Relaxed structures from a DFT study of a free-standing (111) film of 5 cation layers cut from cubic P-43m ZrO2; with 1 HF taken up on each face per 45 Å² cell

They can include metastable forms, forms that only their symmetry keeps from distorting, and reference structures, such as a clean host or a free molecule. Many lattices were held, and may come from another functional. Learned potentials proposed many of the starting structures, and made any amorphous part.

A film (2 F, 2 H, 40 O and 20 Zr atoms), relaxed in r2SCAN+rVV10:
64
Lattice="7.2178 0 0 3.6089 6.2508 0 0 0 30" pbc="T T F"
F 3.336 1.873 7.021
H 1.772 0.846 7.159
O 1.271 0.553 7.934
O 5.48 0.743 8.388
O 7.219 4.144 8.438
O 3.546 4.208 8.487
Zr 3.686 2.018 8.934
Zr 8.985 5.076 9.038
Zr 7.162 1.921 9.185
Zr 5.377 5.038 9.171
O 1.825 2.643 9.703
O 5.371 2.911 9.699
O 3.366 0.14 9.861
O 0.135 0.045 10.051
O 8.913 4.944 11.067
O 5.456 4.907 11.238
O 7.159 2.219 11.374
O 3.62 2.159 11.505
Zr 1.793 3.042 12.002
Zr 7.173 6.205 11.974
Zr 5.377 3.03 12.087
Zr 3.595 6.185 12.07
O 1.755 0.819 12.632
O 5.411 0.756 12.643
O 3.534 4.311 12.896
O 7.253 4.306 12.927
O 1.811 2.9 14.112
O 5.37 2.908 14.132
O 3.578 0.206 14.384
O 7.2 0.166 14.428
Zr 1.779 1.047 15.012
Zr 5.388 1.014 15.03
Zr 3.569 4.182 15.003
Zr 7.206 4.17 14.973
O 5.407 5.021 15.592
O 8.98 5.021 15.61
O 3.578 2.288 15.893
O 7.211 2.316 15.883
O 1.722 0.901 17.115
O 5.455 0.892 17.081
O 3.595 4.457 17.342
O 7.18 4.381 17.401
Zr 3.574 2.171 17.936
Zr 5.4 5.267 17.927
Zr 7.207 2.169 17.993
Zr 8.976 5.256 18.05
O 1.823 3.045 18.519
O 5.35 2.992 18.627
O 3.65 0.299 18.772
O 7.106 0.261 18.943
O 5.551 5.16 19.952
O 8.777 5.07 20.154
O 3.573 2.291 20.313
O 7.234 2.564 20.307
Zr 3.569 0.166 20.843
Zr 5.359 3.291 20.824
Zr 7.175 0.133 20.97
Zr 1.884 3.183 21.067
O 1.74 1 21.518
O 5.412 1.059 21.577
O 3.674 4.463 21.616
O 6.673 4.658 22.081
H 7.188 4.355 22.843
F 8.742 3.337 22.979

A film (2 F, 2 H, 40 O and 20 Zr atoms), relaxed in r2SCAN+rVV10:
64
Lattice="7.2178 0 0 3.6089 6.2508 0 0 0 30" pbc="T T F"
F 3.272 1.931 7.01
H 1.602 1.094 7.152
O 1.091 0.804 7.922
O 7.185 4.157 8.425
O 3.366 4.357 8.373
O 5.4 0.95 8.481
Zr 3.58 2.166 8.923
Zr 8.87 5.222 9.025
Zr 7.034 2.118 9.16
Zr 5.225 5.228 9.175
O 3.182 0.241 9.686
O 5.192 3.184 9.687
O 1.789 2.828 9.846
O 0.093 0.073 10.048
O 8.718 5.227 11.054
O 6.961 2.252 11.225
O 5.489 5.073 11.373
O 3.672 2.033 11.487
Zr 8.946 3.092 11.948
Zr 3.518 0.013 11.992
Zr 7.146 0.001 12.073
Zr 5.301 3.123 12.079
O 1.578 1.104 12.623
O 3.34 4.281 12.629
O 5.485 0.886 12.889
O 7.352 4.099 12.921
O 3.396 0.084 14.101
O 5.195 3.187 14.122
O 1.943 2.984 14.395
O 3.755 6.121 14.413
Zr 1.795 1.01 15.006
Zr 5.379 0.991 14.99
Zr 3.557 4.128 15.027
Zr 7.225 4.124 14.969
O 7.028 2.132 15.583
O 8.839 5.268 15.602
O 3.778 1.917 15.896
O 5.588 5.067 15.874
O 1.689 1.116 17.108
O 3.431 4.153 17.075
O 5.597 0.898 17.374
O 7.443 3.971 17.367
Zr 7.245 2.001 17.923
Zr 5.484 5.13 17.917
Zr 3.656 1.989 18.004
Zr 9.055 5.16 18.048
O 7.113 6.22 18.508
O 5.294 3.18 18.624
O 3.822 5.999 18.771
O 2.064 3.025 18.943
O 7.081 1.928 19.948
O 8.994 5.423 20.151
O 3.992 1.762 20.31
O 5.593 5.071 20.31
Zr 5.559 3.026 20.821
Zr 3.75 6.134 20.837
Zr 1.913 3.031 20.971
Zr 7.205 6.089 21.076
O 1.774 1.053 21.516
O 7.417 3.895 21.625
O 3.6 4.095 21.571
O 6.081 1.195 22.074
H 5.577 0.908 22.849
F 3.899 0.069 22.99
